Relaxed structures from a DFT study of gaseous SiF(NH2)2; name: diamidofluorosilicon

They can include metastable forms and fragments. An ion may have rearranged or come apart. Learned potentials proposed many of the starting structures.

The neutral form of SiF(NH2)2 (1 F, 4 H, 2 N and 1 Si atoms, doublet), relaxed in ωB97X-D3(BJ):
8
pbc="F F F"
Si 0.476 -0.583 -0.166
F 0.237 -1.157 -1.66
N -1.082 -0.652 0.547
H -1.702 -1.414 0.318
H -1.208 -0.343 1.498
N 0.985 1.042 -0.077
H 0.345 1.799 -0.267
H 1.948 1.307 -0.192

The cation of SiF(NH2)2 (1 F, 4 H, 2 N and 1 Si atoms, charge +1, singlet), relaxed in ωB97X-D3(BJ):
8
pbc="F F F"
Si 0.241 -0.159 -0.387
F 1.016 -0.67 -1.627
N -1.317 0.274 -0.612
H -1.768 0.215 -1.516
H -1.926 0.623 0.117
N 1.059 -0.104 1.025
H 0.668 0.21 1.903
H 2.027 -0.389 1.097

The anion of SiF(NH2)2 (1 F, 4 H, 2 N and 1 Si atoms, charge -1, singlet), relaxed in ωB97X-D3(BJ):
8
pbc="F F F"
Si -0.176 -0.658 0.726
F 0.731 0.53 1.584
N 0.906 -0.871 -0.702
H 1.237 0.001 -1.112
H 1.722 -1.429 -0.48
N -1.37 0.429 -0.082
H -2.092 0.735 0.559
H -0.958 1.264 -0.493
